Relaxed surfaces of ZrAl8C7 (R-3m)

Miller indices refer to the conventional cell with roughly a = 3.3 Å, c = 57.8 Å. A slab's termination, or an adsorbate's site, needn't be the most stable one. Unless it was free, the lattice is the bulk crystal's, which may come from another functional.

A (10-14) slab with CO added as an adsorbate (48 Al, 43 C, 1 O and 6 Zr atoms), relaxed in RPBE with the first 60 atoms held:
98
Lattice="6.7523 0 0 0 19.8836 0 0 0 23.6481" pbc="T T F"
Al 0 16.163 6.493
Al 3.376 16.163 6.493
C 0 14.256 6.624
C 3.376 14.256 6.624
Al 0 12.348 7.077
Al 3.376 12.348 7.077
C 1.688 17.191 7.07
C 5.064 17.191 7.07
Al 1.688 7.667 7.211
Al 5.064 7.667 7.211
C 1.688 5.774 7.357
C 5.064 5.774 7.357
Al 1.688 14.306 7.621
Al 5.064 14.306 7.621
Al 1.688 3.866 7.788
Al 5.064 3.866 7.788
Zr 0 18.73 7.834
Zr 3.376 18.73 7.834
C 0 8.7 7.87
C 3.376 8.7 7.87
C 1.688 11.833 7.896
C 5.064 11.833 7.896
C 1.688 0.301 8.447
C 5.064 0.301 8.447
Al 0 5.813 8.371
Al 3.376 5.813 8.371
Al 1.688 9.948 8.437
Al 5.064 9.948 8.437
C 0 3.371 8.62
C 3.376 3.371 8.62
Al 0 1.454 9.061
Al 3.376 1.454 9.061
Al 1.688 16.676 9.185
Al 5.064 16.676 9.185
C 1.688 14.766 9.576
C 5.064 14.766 9.576
Al 1.688 12.633 9.794
Al 5.064 12.633 9.794
Al 0 8.19 9.903
Al 3.376 8.19 9.903
C 0 17.761 9.893
C 3.376 17.761 9.893
C 0 6.277 10.324
C 3.376 6.277 10.324
Al 0 4.136 10.536
Al 3.376 4.136 10.536
C 1.688 9.369 10.574
C 5.064 9.369 10.574
Al 0 14.601 10.612
Al 3.376 14.601 10.612
Zr 1.688 19.31 10.574
Zr 5.064 19.31 10.574
C 0 12.46 10.824
C 3.376 12.46 10.824
Al 0 10.547 11.245
Al 3.376 10.547 11.245
C 0 0.976 11.255
C 3.376 0.976 11.255
Al 1.688 6.104 11.354
Al 5.064 6.104 11.354
C 1.689 3.972 11.571
C 5.065 3.971 11.57
Al 1.689 2.065 11.967
Al 5.065 2.062 11.963
Al -0.001 17.282 12.093
Al 3.37 17.286 12.088
C 3.36 15.372 12.523
C 6.744 15.364 12.527
Al 1.805 8.792 12.71
Al 5.029 8.831 12.696
Al 3.365 12.957 12.741
C 1.687 18.444 12.7
C 5.063 18.441 12.702
Al 6.731 12.907 12.811
C 1.709 6.904 13.249
C 5.073 6.94 13.244
C 0.098 9.889 13.232
Zr 0.002 0.009 13.315
Zr 3.378 0.009 13.315
C 3.41 10.048 13.282
Al 1.676 14.856 13.363
Al 5.05 14.891 13.357
Al 1.701 4.445 13.524
Al 5.073 4.417 13.525
C 1.694 12.944 13.76
C 5.026 12.993 13.792
C 1.692 1.548 14.08
C 5.069 1.556 14.075
Al 0.006 6.403 14.056
Al 3.398 6.393 14.074
Al 1.859 11.079 14.164
Al 4.792 11.17 14.277
C 0.01 4.491 14.511
C 3.389 4.484 14.521
C 6.516 10.229 14.578
Al 0.01 2.583 14.653
Al 3.38 2.577 14.657
O 0.74 10.388 15.474

A (10-14) slab with CO added as an adsorbate (48 Al, 43 C, 1 O and 6 Zr atoms), relaxed in RPBE with the first 60 atoms held:
98
Lattice="6.7523 0 0 0 19.8836 0 0 0 23.6481" pbc="T T F"
Al 0 16.163 6.493
Al 3.376 16.163 6.493
C 0 14.256 6.624
C 3.376 14.256 6.624
Al 0 12.348 7.077
Al 3.376 12.348 7.077
C 1.688 17.191 7.07
C 5.064 17.191 7.07
Al 1.688 7.667 7.211
Al 5.064 7.667 7.211
C 1.688 5.774 7.357
C 5.064 5.774 7.357
Al 1.688 14.306 7.621
Al 5.064 14.306 7.621
Al 1.688 3.866 7.788
Al 5.064 3.866 7.788
Zr 0 18.73 7.834
Zr 3.376 18.73 7.834
C 0 8.7 7.87
C 3.376 8.7 7.87
C 1.688 11.833 7.896
C 5.064 11.833 7.896
C 1.688 0.301 8.447
C 5.064 0.301 8.447
Al 0 5.813 8.371
Al 3.376 5.813 8.371
Al 1.688 9.948 8.437
Al 5.064 9.948 8.437
C 0 3.371 8.62
C 3.376 3.371 8.62
Al 0 1.454 9.061
Al 3.376 1.454 9.061
Al 1.688 16.676 9.185
Al 5.064 16.676 9.185
C 1.688 14.766 9.576
C 5.064 14.766 9.576
Al 1.688 12.633 9.794
Al 5.064 12.633 9.794
Al 0 8.19 9.903
Al 3.376 8.19 9.903
C 0 17.761 9.893
C 3.376 17.761 9.893
C 0 6.277 10.324
C 3.376 6.277 10.324
Al 0 4.136 10.536
Al 3.376 4.136 10.536
C 1.688 9.369 10.574
C 5.064 9.369 10.574
Al 0 14.601 10.612
Al 3.376 14.601 10.612
Zr 1.688 19.31 10.574
Zr 5.064 19.31 10.574
C 0 12.46 10.824
C 3.376 12.46 10.824
Al 0 10.547 11.245
Al 3.376 10.547 11.245
C 0 0.976 11.255
C 3.376 0.976 11.255
Al 1.688 6.104 11.354
Al 5.064 6.104 11.354
C 1.688 3.967 11.568
C 5.064 3.967 11.569
Al 1.688 2.055 11.959
Al 5.064 2.055 11.961
Al 3.39 17.273 12.056
Al 6.738 17.274 12.055
C 0.002 15.339 12.515
C 3.373 15.338 12.515
Al 1.69 8.747 12.666
Al 5.066 8.771 12.715
C 1.688 18.385 12.7
C 5.064 18.41 12.691
Al 0.018 13.048 12.763
Al 3.359 13.048 12.763
C 1.689 6.885 13.254
C 5.065 6.89 13.257
C 3.38 10.009 13.269
C 6.748 10.009 13.269
Zr 3.377 19.878 13.31
Zr 6.751 19.879 13.31
Al 5.064 14.916 13.389
Al 1.688 4.419 13.521
Al 5.065 4.419 13.523
Al 1.687 15.233 13.506
C 5.064 12.992 13.769
Al 5.063 11.095 13.889
C 1.689 12.884 13.904
Al 1.688 10.941 13.955
C 1.688 1.529 14.071
C 5.064 1.528 14.073
Al 0 6.372 14.075
Al 3.377 6.372 14.075
C 0.001 4.463 14.518
C 3.376 4.463 14.518
Al 0.001 2.556 14.65
Al 3.376 2.556 14.65
C 1.693 13.852 15.023
O 1.7 13.68 16.232

A (10-14) slab with CO added as an adsorbate (48 Al, 43 C, 1 O and 6 Zr atoms), relaxed in RPBE with the first 60 atoms held:
98
Lattice="6.7523 0 0 0 19.8836 0 0 0 23.6481" pbc="T T F"
Al 0 16.163 6.493
Al 3.376 16.163 6.493
C 0 14.256 6.624
C 3.376 14.256 6.624
Al 0 12.348 7.077
Al 3.376 12.348 7.077
C 1.688 17.191 7.07
C 5.064 17.191 7.07
Al 1.688 7.667 7.211
Al 5.064 7.667 7.211
C 1.688 5.774 7.357
C 5.064 5.774 7.357
Al 1.688 14.306 7.621
Al 5.064 14.306 7.621
Al 1.688 3.866 7.788
Al 5.064 3.866 7.788
Zr 0 18.73 7.834
Zr 3.376 18.73 7.834
C 0 8.7 7.87
C 3.376 8.7 7.87
C 1.688 11.833 7.896
C 5.064 11.833 7.896
C 1.688 0.301 8.447
C 5.064 0.301 8.447
Al 0 5.813 8.371
Al 3.376 5.813 8.371
Al 1.688 9.948 8.437
Al 5.064 9.948 8.437
C 0 3.371 8.62
C 3.376 3.371 8.62
Al 0 1.454 9.061
Al 3.376 1.454 9.061
Al 1.688 16.676 9.185
Al 5.064 16.676 9.185
C 1.688 14.766 9.576
C 5.064 14.766 9.576
Al 1.688 12.633 9.794
Al 5.064 12.633 9.794
Al 0 8.19 9.903
Al 3.376 8.19 9.903
C 0 17.761 9.893
C 3.376 17.761 9.893
C 0 6.277 10.324
C 3.376 6.277 10.324
Al 0 4.136 10.536
Al 3.376 4.136 10.536
C 1.688 9.369 10.574
C 5.064 9.369 10.574
Al 0 14.601 10.612
Al 3.376 14.601 10.612
Zr 1.688 19.31 10.574
Zr 5.064 19.31 10.574
C 0 12.46 10.824
C 3.376 12.46 10.824
Al 0 10.547 11.245
Al 3.376 10.547 11.245
C 0 0.976 11.255
C 3.376 0.976 11.255
Al 1.688 6.104 11.354
Al 5.064 6.104 11.354
C 1.673 3.982 11.605
C 5.08 3.982 11.605
Al 1.682 2.059 11.976
Al 5.071 2.06 11.976
Al 0 17.265 12.073
Al 3.376 17.272 12.075
C 0 15.347 12.535
C 3.376 15.353 12.533
Al 1.703 8.778 12.69
Al 5.049 8.777 12.691
C 1.69 18.413 12.69
C 5.063 18.412 12.69
Al 0 12.942 12.774
Al 3.376 12.931 12.774
C 1.686 6.881 13.247
C 5.065 6.881 13.247
C 0 9.995 13.282
C 3.376 10.012 13.272
Zr 0 19.856 13.295
Zr 3.376 19.877 13.306
Al 1.69 14.865 13.37
Al 5.062 14.865 13.37
Al 1.674 4.553 13.527
Al 5.079 4.555 13.527
C 1.688 12.948 13.788
C 5.064 12.948 13.788
Al 1.685 11.056 13.933
Al 5.068 11.056 13.933
C 1.692 1.525 14.075
C 5.061 1.526 14.074
Al 3.375 6.434 14.113
Al 6.752 6.72 14.224
C 3.376 4.51 14.516
Al 3.377 2.593 14.618
Al 0.001 2.449 14.673
C 0 4.414 14.659
C 0.011 5.368 15.778
O 0.032 5.219 16.989

A (10-14) slab (48 Al, 42 C and 6 Zr atoms), relaxed in RPBE with the first 60 atoms held:
96
Lattice="6.7523 0 0 0 19.8836 0 0 0 23.6481" pbc="T T F"
Al 0 16.163 6.493
Al 3.376 16.163 6.493
C 0 14.256 6.624
C 3.376 14.256 6.624
Al 0 12.348 7.077
Al 3.376 12.348 7.077
C 1.688 17.191 7.07
C 5.064 17.191 7.07
Al 1.688 7.667 7.211
Al 5.064 7.667 7.211
C 1.688 5.774 7.357
C 5.064 5.774 7.357
Al 1.688 14.306 7.621
Al 5.064 14.306 7.621
Al 1.688 3.866 7.788
Al 5.064 3.866 7.788
Zr 0 18.73 7.834
Zr 3.376 18.73 7.834
C 0 8.7 7.87
C 3.376 8.7 7.87
C 1.688 11.833 7.896
C 5.064 11.833 7.896
C 1.688 0.301 8.447
C 5.064 0.301 8.447
Al 0 5.813 8.371
Al 3.376 5.813 8.371
Al 1.688 9.948 8.437
Al 5.064 9.948 8.437
C 0 3.371 8.62
C 3.376 3.371 8.62
Al 0 1.454 9.061
Al 3.376 1.454 9.061
Al 1.688 16.676 9.185
Al 5.064 16.676 9.185
C 1.688 14.766 9.576
C 5.064 14.766 9.576
Al 1.688 12.633 9.794
Al 5.064 12.633 9.794
Al 0 8.19 9.903
Al 3.376 8.19 9.903
C 0 17.761 9.893
C 3.376 17.761 9.893
C 0 6.277 10.324
C 3.376 6.277 10.324
Al 0 4.136 10.536
Al 3.376 4.136 10.536
C 1.688 9.369 10.574
C 5.064 9.369 10.574
Al 0 14.601 10.612
Al 3.376 14.601 10.612
Zr 1.688 19.31 10.574
Zr 5.064 19.31 10.574
C 0 12.46 10.824
C 3.376 12.46 10.824
Al 0 10.547 11.245
Al 3.376 10.547 11.245
C 0 0.976 11.255
C 3.376 0.976 11.255
Al 1.688 6.104 11.354
Al 5.064 6.104 11.354
C 1.688 3.971 11.573
C 5.064 3.97 11.572
Al 1.688 2.063 11.966
Al 5.064 2.062 11.966
Al 0 17.283 12.089
Al 3.376 17.283 12.088
C 0 15.366 12.53
C 3.376 15.367 12.53
Al 1.687 8.788 12.712
Al 5.064 8.789 12.711
C 1.688 18.439 12.701
C 5.064 18.439 12.701
Al 0 12.925 12.777
Al 3.376 12.923 12.777
Zr 0 0.006 13.314
Zr 3.376 0.006 13.314
C 1.688 6.905 13.253
C 5.064 6.905 13.253
C -0.001 10.037 13.277
C 3.377 10.036 13.278
Al 1.688 14.871 13.36
Al 5.064 14.871 13.36
Al 1.688 4.432 13.527
Al 5.064 4.431 13.527
C 1.688 12.963 13.789
C 5.065 12.962 13.79
Al 1.688 11.07 13.936
Al 5.064 11.07 13.937
C 1.688 1.546 14.079
C 5.064 1.546 14.079
Al 0 6.39 14.071
Al 3.376 6.39 14.07
C 0 4.481 14.523
C 3.376 4.481 14.523
Al 0 2.574 14.655
Al 3.376 2.574 14.655

A (10-14) slab with N added as an adsorbate (48 Al, 42 C, 1 N and 6 Zr atoms, net moment 0.3 μB), relaxed in RPBE with the first 60 atoms held:
97
Lattice="6.7523 0 0 0 19.8836 0 0 0 23.6481" pbc="T T F"
Al 0 16.163 6.493
Al 3.376 16.163 6.493
C 0 14.256 6.624
C 3.376 14.256 6.624
Al 0 12.348 7.077
Al 3.376 12.348 7.077
C 1.688 17.191 7.07
C 5.064 17.191 7.07
Al 1.688 7.667 7.211
Al 5.064 7.667 7.211
C 1.688 5.774 7.357
C 5.064 5.774 7.357
Al 1.688 14.306 7.621
Al 5.064 14.306 7.621
Al 1.688 3.866 7.788
Al 5.064 3.866 7.788
Zr 0 18.73 7.834
Zr 3.376 18.73 7.834
C 0 8.7 7.87
C 3.376 8.7 7.87
C 1.688 11.833 7.896
C 5.064 11.833 7.896
C 1.688 0.301 8.447
C 5.064 0.301 8.447
Al 0 5.813 8.371
Al 3.376 5.813 8.371
Al 1.688 9.948 8.437
Al 5.064 9.948 8.437
C 0 3.371 8.62
C 3.376 3.371 8.62
Al 0 1.454 9.061
Al 3.376 1.454 9.061
Al 1.688 16.676 9.185
Al 5.064 16.676 9.185
C 1.688 14.766 9.576
C 5.064 14.766 9.576
Al 1.688 12.633 9.794
Al 5.064 12.633 9.794
Al 0 8.19 9.903
Al 3.376 8.19 9.903
C 0 17.761 9.893
C 3.376 17.761 9.893
C 0 6.277 10.324
C 3.376 6.277 10.324
Al 0 4.136 10.536
Al 3.376 4.136 10.536
C 1.688 9.369 10.574
C 5.064 9.369 10.574
Al 0 14.601 10.612
Al 3.376 14.601 10.612
Zr 1.688 19.31 10.574
Zr 5.064 19.31 10.574
C 0 12.46 10.824
C 3.376 12.46 10.824
Al 0 10.547 11.245
Al 3.376 10.547 11.245
C 0 0.976 11.255
C 3.376 0.976 11.255
Al 1.688 6.104 11.354
Al 5.064 6.104 11.354
C 1.688 3.976 11.557
C 5.064 3.97 11.575
Al 1.688 2.061 11.943
Al 5.064 2.057 11.944
Al 3.504 17.251 11.975
Al 6.624 17.251 11.975
C 3.38 15.372 12.524
C 6.748 15.372 12.524
Al 1.688 8.8 12.709
Al 5.064 8.783 12.712
C 1.688 18.229 12.706
C 5.064 18.403 12.697
Al 3.378 12.915 12.774
Al 6.75 12.915 12.774
C 1.688 6.925 13.245
C 5.064 6.895 13.255
C 3.377 10.045 13.279
C 6.751 10.045 13.279
Al 1.688 14.877 13.346
Zr 3.423 0.02 13.358
Zr 6.706 0.022 13.358
Al 5.064 14.87 13.369
Al 1.688 4.362 13.523
Al 5.064 4.465 13.519
C 1.688 12.97 13.783
C 5.064 12.964 13.793
Al 1.688 11.077 13.942
Al 5.064 11.07 13.938
C 1.688 1.642 14.016
N 1.688 18.595 13.973
C 5.064 1.517 14.092
Al 0.015 6.387 14.062
Al 3.361 6.387 14.062
C 3.378 4.483 14.518
C 6.75 4.483 14.518
Al 3.386 2.581 14.651
Al 6.743 2.581 14.652

A (10-14) slab with N added as an adsorbate (48 Al, 42 C, 1 N and 6 Zr atoms, net moment 1 μB), relaxed in RPBE with the first 60 atoms held:
97
Lattice="6.7523 0 0 0 19.8836 0 0 0 23.6481" pbc="T T F"
Al 0 16.163 6.493
Al 3.376 16.163 6.493
C 0 14.256 6.624
C 3.376 14.256 6.624
Al 0 12.348 7.077
Al 3.376 12.348 7.077
C 1.688 17.191 7.07
C 5.064 17.191 7.07
Al 1.688 7.667 7.211
Al 5.064 7.667 7.211
C 1.688 5.774 7.357
C 5.064 5.774 7.357
Al 1.688 14.306 7.621
Al 5.064 14.306 7.621
Al 1.688 3.866 7.788
Al 5.064 3.866 7.788
Zr 0 18.73 7.834
Zr 3.376 18.73 7.834
C 0 8.7 7.87
C 3.376 8.7 7.87
C 1.688 11.833 7.896
C 5.064 11.833 7.896
C 1.688 0.301 8.447
C 5.064 0.301 8.447
Al 0 5.813 8.371
Al 3.376 5.813 8.371
Al 1.688 9.948 8.437
Al 5.064 9.948 8.437
C 0 3.371 8.62
C 3.376 3.371 8.62
Al 0 1.454 9.061
Al 3.376 1.454 9.061
Al 1.688 16.676 9.185
Al 5.064 16.676 9.185
C 1.688 14.766 9.576
C 5.064 14.766 9.576
Al 1.688 12.633 9.794
Al 5.064 12.633 9.794
Al 0 8.19 9.903
Al 3.376 8.19 9.903
C 0 17.761 9.893
C 3.376 17.761 9.893
C 0 6.277 10.324
C 3.376 6.277 10.324
Al 0 4.136 10.536
Al 3.376 4.136 10.536
C 1.688 9.369 10.574
C 5.064 9.369 10.574
Al 0 14.601 10.612
Al 3.376 14.601 10.612
Zr 1.688 19.31 10.574
Zr 5.064 19.31 10.574
C 0 12.46 10.824
C 3.376 12.46 10.824
Al 0 10.547 11.245
Al 3.376 10.547 11.245
C 0 0.976 11.255
C 3.376 0.976 11.255
Al 1.688 6.104 11.354
Al 5.064 6.104 11.354
C 1.689 3.972 11.571
C 5.064 3.972 11.571
Al 1.687 2.063 11.964
Al 5.065 2.063 11.964
Al -0.001 17.278 12.091
Al 3.376 17.297 12.085
C 0 15.355 12.529
C 3.377 15.393 12.512
Al 1.762 8.797 12.682
Al 4.982 8.796 12.686
C 1.685 18.444 12.7
C 5.066 18.444 12.7
Al 3.376 12.872 12.772
Al 0.001 12.964 12.788
C 1.697 6.913 13.248
C 5.052 6.911 13.248
C 6.746 9.834 13.239
Zr 0.001 0.007 13.314
Zr 3.377 0.013 13.314
C 3.371 10.084 13.338
Al 1.706 14.875 13.345
Al 5.046 14.873 13.346
Al 1.689 4.429 13.526
Al 5.06 4.431 13.526
C 1.698 12.973 13.777
C 5.054 12.971 13.775
C 1.687 1.553 14.077
C 5.063 1.553 14.078
Al 3.374 6.386 14.08
Al 6.751 6.404 14.055
Al 1.728 11.12 14.199
Al 5.029 11.115 14.191
C 3.375 4.48 14.528
C 6.751 4.492 14.513
N 0.002 10.359 14.582
Al 3.375 2.574 14.658
Al 6.751 2.582 14.652

A (10-14) slab with N added as an adsorbate (48 Al, 42 C, 1 N and 6 Zr atoms, net moment 1 μB), relaxed in RPBE with the first 60 atoms held:
97
Lattice="6.7523 0 0 0 19.8836 0 0 0 23.6481" pbc="T T F"
Al 0 16.163 6.493
Al 3.376 16.163 6.493
C 0 14.256 6.624
C 3.376 14.256 6.624
Al 0 12.348 7.077
Al 3.376 12.348 7.077
C 1.688 17.191 7.07
C 5.064 17.191 7.07
Al 1.688 7.667 7.211
Al 5.064 7.667 7.211
C 1.688 5.774 7.357
C 5.064 5.774 7.357
Al 1.688 14.306 7.621
Al 5.064 14.306 7.621
Al 1.688 3.866 7.788
Al 5.064 3.866 7.788
Zr 0 18.73 7.834
Zr 3.376 18.73 7.834
C 0 8.7 7.87
C 3.376 8.7 7.87
C 1.688 11.833 7.896
C 5.064 11.833 7.896
C 1.688 0.301 8.447
C 5.064 0.301 8.447
Al 0 5.813 8.371
Al 3.376 5.813 8.371
Al 1.688 9.948 8.437
Al 5.064 9.948 8.437
C 0 3.371 8.62
C 3.376 3.371 8.62
Al 0 1.454 9.061
Al 3.376 1.454 9.061
Al 1.688 16.676 9.185
Al 5.064 16.676 9.185
C 1.688 14.766 9.576
C 5.064 14.766 9.576
Al 1.688 12.633 9.794
Al 5.064 12.633 9.794
Al 0 8.19 9.903
Al 3.376 8.19 9.903
C 0 17.761 9.893
C 3.376 17.761 9.893
C 0 6.277 10.324
C 3.376 6.277 10.324
Al 0 4.136 10.536
Al 3.376 4.136 10.536
C 1.688 9.369 10.574
C 5.064 9.369 10.574
Al 0 14.601 10.612
Al 3.376 14.601 10.612
Zr 1.688 19.31 10.574
Zr 5.064 19.31 10.574
C 0 12.46 10.824
C 3.376 12.46 10.824
Al 0 10.547 11.245
Al 3.376 10.547 11.245
C 0 0.976 11.255
C 3.376 0.976 11.255
Al 1.688 6.104 11.354
Al 5.064 6.104 11.354
C 1.683 3.968 11.583
C 5.062 3.976 11.559
Al 1.703 2.042 11.793
Al 5.078 2.061 11.944
Al 0.006 17.282 12.094
Al 3.384 17.286 12.094
C 0.001 15.354 12.53
C 3.378 15.361 12.531
Al 1.678 8.781 12.712
Al 5.052 8.773 12.722
C 1.693 18.408 12.687
C 5.091 18.427 12.714
Al 0 12.945 12.774
Al 3.377 12.937 12.775
Zr 3.388 0.017 13.335
C 1.657 6.885 13.262
C 5.035 6.866 13.278
C 3.373 10.014 13.277
C 6.747 10.013 13.277
Al 1.69 14.874 13.366
Al 5.065 14.873 13.367
Zr 0.014 19.877 13.397
Al 1.637 4.388 13.533
Al 5.031 4.452 13.482
C 1.689 12.957 13.789
C 5.064 12.958 13.789
Al 1.685 11.065 13.932
Al 5.064 11.066 13.928
C 5.024 1.57 13.992
Al 3.331 6.368 14.091
Al 6.732 6.377 14.099
C 3.338 4.442 14.526
C 6.706 4.452 14.546
C 1.891 1.094 14.684
Al 3.451 2.545 14.696
Al 6.386 2.627 14.974
N 0.779 1.193 15.344

A (10-14) slab with N added as an adsorbate (48 Al, 42 C, 1 N and 6 Zr atoms), relaxed in RPBE with the first 60 atoms held:
97
Lattice="6.7523 0 0 0 19.8836 0 0 0 23.6481" pbc="T T F"
Al 0 16.163 6.493
Al 3.376 16.163 6.493
C 0 14.256 6.624
C 3.376 14.256 6.624
Al 0 12.348 7.077
Al 3.376 12.348 7.077
C 1.688 17.191 7.07
C 5.064 17.191 7.07
Al 1.688 7.667 7.211
Al 5.064 7.667 7.211
C 1.688 5.774 7.357
C 5.064 5.774 7.357
Al 1.688 14.306 7.621
Al 5.064 14.306 7.621
Al 1.688 3.866 7.788
Al 5.064 3.866 7.788
Zr 0 18.73 7.834
Zr 3.376 18.73 7.834
C 0 8.7 7.87
C 3.376 8.7 7.87
C 1.688 11.833 7.896
C 5.064 11.833 7.896
C 1.688 0.301 8.447
C 5.064 0.301 8.447
Al 0 5.813 8.371
Al 3.376 5.813 8.371
Al 1.688 9.948 8.437
Al 5.064 9.948 8.437
C 0 3.371 8.62
C 3.376 3.371 8.62
Al 0 1.454 9.061
Al 3.376 1.454 9.061
Al 1.688 16.676 9.185
Al 5.064 16.676 9.185
C 1.688 14.766 9.576
C 5.064 14.766 9.576
Al 1.688 12.633 9.794
Al 5.064 12.633 9.794
Al 0 8.19 9.903
Al 3.376 8.19 9.903
C 0 17.761 9.893
C 3.376 17.761 9.893
C 0 6.277 10.324
C 3.376 6.277 10.324
Al 0 4.136 10.536
Al 3.376 4.136 10.536
C 1.688 9.369 10.574
C 5.064 9.369 10.574
Al 0 14.601 10.612
Al 3.376 14.601 10.612
Zr 1.688 19.31 10.574
Zr 5.064 19.31 10.574
C 0 12.46 10.824
C 3.376 12.46 10.824
Al 0 10.547 11.245
Al 3.376 10.547 11.245
C 0 0.976 11.255
C 3.376 0.976 11.255
Al 1.688 6.104 11.354
Al 5.064 6.104 11.354
C 1.692 3.968 11.571
C 5.066 3.966 11.566
Al 5.067 2.049 11.945
Al 1.692 2.057 11.96
Al 0.009 17.299 12.062
Al 3.372 17.291 12.058
C 0.007 15.383 12.516
C 3.362 15.372 12.514
Al 5.04 8.801 12.651
Al 3.381 13.068 12.738
C 1.694 18.427 12.691
C 5.068 18.42 12.696
Al 6.744 12.914 12.829
Al 1.985 8.706 12.877
C 5.099 6.935 13.248
Zr 3.375 -0.001 13.304
Zr 6.751 0.005 13.305
C 1.752 6.819 13.267
C 3.508 10.054 13.265
C 6.455 10.134 13.364
Al 1.674 14.913 13.373
Al 5.069 14.967 13.352
Al 5.099 4.345 13.527
Al 1.73 4.448 13.524
C 1.707 12.989 13.799
C 5.033 13.086 13.825
N 0.872 9.773 13.962
Al 4.957 11.22 14.011
C 1.708 1.527 14.082
C 5.088 1.558 14.064
Al 3.453 6.336 14.096
Al 0.02 6.372 14.061
Al 2.069 11.169 14.196
C 3.419 4.445 14.536
C 0.033 4.468 14.514
Al 3.392 2.543 14.659
Al 0.042 2.56 14.654

A (10-14) slab with N added as an adsorbate (48 Al, 42 C, 1 N and 6 Zr atoms, net moment 1 μB), relaxed in RPBE with the first 60 atoms held:
97
Lattice="6.7523 0 0 0 19.8836 0 0 0 23.6481" pbc="T T F"
Al 0 16.163 6.493
Al 3.376 16.163 6.493
C 0 14.256 6.624
C 3.376 14.256 6.624
Al 0 12.348 7.077
Al 3.376 12.348 7.077
C 1.688 17.191 7.07
C 5.064 17.191 7.07
Al 1.688 7.667 7.211
Al 5.064 7.667 7.211
C 1.688 5.774 7.357
C 5.064 5.774 7.357
Al 1.688 14.306 7.621
Al 5.064 14.306 7.621
Al 1.688 3.866 7.788
Al 5.064 3.866 7.788
Zr 0 18.73 7.834
Zr 3.376 18.73 7.834
C 0 8.7 7.87
C 3.376 8.7 7.87
C 1.688 11.833 7.896
C 5.064 11.833 7.896
C 1.688 0.301 8.447
C 5.064 0.301 8.447
Al 0 5.813 8.371
Al 3.376 5.813 8.371
Al 1.688 9.948 8.437
Al 5.064 9.948 8.437
C 0 3.371 8.62
C 3.376 3.371 8.62
Al 0 1.454 9.061
Al 3.376 1.454 9.061
Al 1.688 16.676 9.185
Al 5.064 16.676 9.185
C 1.688 14.766 9.576
C 5.064 14.766 9.576
Al 1.688 12.633 9.794
Al 5.064 12.633 9.794
Al 0 8.19 9.903
Al 3.376 8.19 9.903
C 0 17.761 9.893
C 3.376 17.761 9.893
C 0 6.277 10.324
C 3.376 6.277 10.324
Al 0 4.136 10.536
Al 3.376 4.136 10.536
C 1.688 9.369 10.574
C 5.064 9.369 10.574
Al 0 14.601 10.612
Al 3.376 14.601 10.612
Zr 1.688 19.31 10.574
Zr 5.064 19.31 10.574
C 0 12.46 10.824
C 3.376 12.46 10.824
Al 0 10.547 11.245
Al 3.376 10.547 11.245
C 0 0.976 11.255
C 3.376 0.976 11.255
Al 1.688 6.104 11.354
Al 5.064 6.104 11.354
C 1.688 3.973 11.576
C 5.065 3.963 11.571
Al 1.69 2.057 11.756
Al 5.067 2.043 11.987
Al 0.006 17.261 12.064
Al 3.374 17.264 12.068
C 0.001 15.346 12.529
C 3.375 15.347 12.529
C 1.689 18.386 12.624
Al 1.689 8.784 12.708
Al 5.065 8.785 12.713
C 5.065 18.398 12.727
Al 0.001 12.944 12.774
Al 3.376 12.943 12.774
C 1.691 6.886 13.258
C 5.067 6.889 13.263
C 0.001 10.017 13.277
C 3.376 10.017 13.277
Al 1.688 14.871 13.371
Al 5.064 14.874 13.368
Zr 3.38 19.819 13.386
Zr 6.727 19.806 13.38
Al 1.69 4.453 13.517
Al 5.069 4.458 13.498
C 1.688 12.957 13.792
C 5.064 12.959 13.789
Al 1.688 11.067 13.931
Al 5.065 11.069 13.931
C 5.08 1.513 14.111
Al 0.003 6.391 14.085
Al 3.378 6.388 14.084
C 0.003 4.471 14.517
C 3.379 4.467 14.513
Al 3.48 2.579 14.723
Al 6.67 2.583 14.742
C 1.694 1.411 14.759
N 1.682 0.107 14.925
